Relaxed structures from a DFT study of the aqueous cleavage of the Si-O bond of Si(NHSiH3)(OSiH3)(OH)-OSiH3 (a cluster model of silicon oxynitride) by HF2⁻; 3 further explicit waters

They can include metastable forms and fragments. Learned potentials proposed many of the starting structures.

The reactants' complex (2 F, 18 H, 1 N, 6 O and 4 Si atoms, charge -1, singlet), relaxed in B3LYP-D4 in a continuum of water:
31
pbc="F F F"
O 1.893 0.697 -0.815
Si 0.943 0.487 0.482
N 0.502 -1.143 0.69
Si -0.472 -1.814 1.952
O -0.427 1.406 0.36
Si -0.965 2.853 0.958
O 1.723 1.083 1.783
Si 2.563 0.775 3.162
F 0.382 -2.788 -1.773
F -1.889 -2.6 -1.557
O -1.168 0.817 -3.599
O 1.162 -0.544 -3.024
O -2.381 0.046 -1.275
H 1.634 0.256 -1.681
H 0.634 -1.746 -0.132
H -0.327 -0.941 3.144
H -1.918 -1.887 1.613
H -0.014 -3.188 2.28
H -1.167 2.752 2.423
H -2.252 3.149 0.291
H 0.016 3.926 0.668
H 1.808 1.318 4.316
H 2.75 -0.686 3.332
H 3.884 1.441 3.076
H -0.799 -2.708 -1.667
H -1.684 0.481 -4.347
H -1.681 0.557 -2.791
H 0.874 -1.407 -2.642
H 0.328 -0.092 -3.302
H -1.749 0.421 -0.633
H -2.203 -0.922 -1.291

The products' complex (2 F, 18 H, 1 N, 6 O and 4 Si atoms, charge -1, singlet), relaxed in B3LYP-D4 in a continuum of water:
31
pbc="F F F"
O -0.332 -0.668 2.359
Si 1.141 -0.68 1.697
N 1.415 0.523 0.542
Si 2.32 0.461 -0.934
O 1.577 -2.107 1.059
Si 1.339 -3.701 0.74
O -1.669 0.094 -1.337
Si -1.309 -1.363 -2.019
F 2.125 -0.497 2.975
F -2.348 0.108 1.077
O -2.24 2.539 2.022
O -0.71 2.578 -1.945
O 0.091 3.218 0.658
H -1.143 -0.378 1.826
H 0.955 1.431 0.71
H 2.754 1.839 -1.272
H 1.538 -0.063 -2.084
H 3.508 -0.41 -0.768
H -0.095 -4.045 0.887
H 2.141 -4.509 1.69
H 1.785 -3.977 -0.644
H -2.508 -2.241 -2.066
H -0.84 -1.096 -3.398
H -0.249 -2.074 -1.263
H -1.957 0.112 -0.363
H -3.012 3.034 1.711
H -2.352 1.621 1.657
H -0.005 2.498 -2.606
H -1.025 1.655 -1.788
H -0.157 3.064 -0.281
H -0.738 3.033 1.158

An intermediate (2 F, 18 H, 1 N, 6 O and 4 Si atoms, charge -1, singlet), relaxed in B3LYP-D4 in a continuum of water:
31
pbc="F F F"
O 1.731 -0.021 0.08
Si 0.223 0.144 0.821
N -1.037 -1.066 0.688
Si -2.609 -0.759 0.021
O -0.01 1.523 1.748
Si 0.223 1.912 3.322
O -0.465 0.977 -0.607
Si -0.8 2.571 -0.798
F 2.309 0.394 -2.787
F 0.888 -0.699 2.184
O 0.063 -0.461 -2.835
O 0.109 -2.798 -1.416
O 2.692 -2.531 -0.39
H 2.413 -1.619 -0.125
H -1.031 -1.757 1.438
H -3.199 0.541 0.433
H -3.504 -1.835 0.526
H -2.632 -0.821 -1.461
H -0.233 3.314 3.496
H -0.57 1.043 4.229
H 1.654 1.833 3.709
H 0.387 3.432 -0.559
H -1.216 2.753 -2.215
H -1.912 3.043 0.064
H 1.807 0.354 -0.813
H 1.359 0.001 -2.866
H -0.281 0.082 -2.076
H 0.091 -1.381 -2.46
H -0.323 -2.31 -0.676
H 2.829 -3.005 0.444
H 1.046 -2.857 -1.119

An intermediate (2 F, 18 H, 1 N, 6 O and 4 Si atoms, charge -1, singlet), relaxed in B3LYP-D4 in a continuum of water:
31
pbc="F F F"
O -0.102 -0.186 1.518
Si 0.695 -0.362 0.063
N 0.922 0.96 -1.017
Si 2.231 2.085 -1.022
O 1.147 -1.912 -0.351
Si 2.496 -2.841 -0.244
O -0.938 -0.774 -0.811
Si -1.291 -2.261 -1.495
F 2.193 -0.035 0.828
F -2.629 0.866 -0.721
O -1.648 3.227 0.254
O -2.866 -0.229 1.721
O -0.011 2.405 2.411
H -1.077 -0.32 1.543
H 0.206 1.114 -1.723
H 2.365 2.845 0.247
H 1.957 3.062 -2.11
H 3.549 1.457 -1.303
H 2.867 -3.092 1.171
H 3.641 -2.207 -0.943
H 2.185 -4.135 -0.898
H -2.673 -2.11 -2.015
H -0.39 -2.572 -2.624
H -1.28 -3.345 -0.491
H -1.741 0.017 -0.805
H -1.086 2.967 1.017
H -1.985 2.378 -0.106
H -3.287 -1.097 1.63
H -2.974 0.199 0.841
H -0.473 2.451 3.261
H -0.003 1.446 2.175
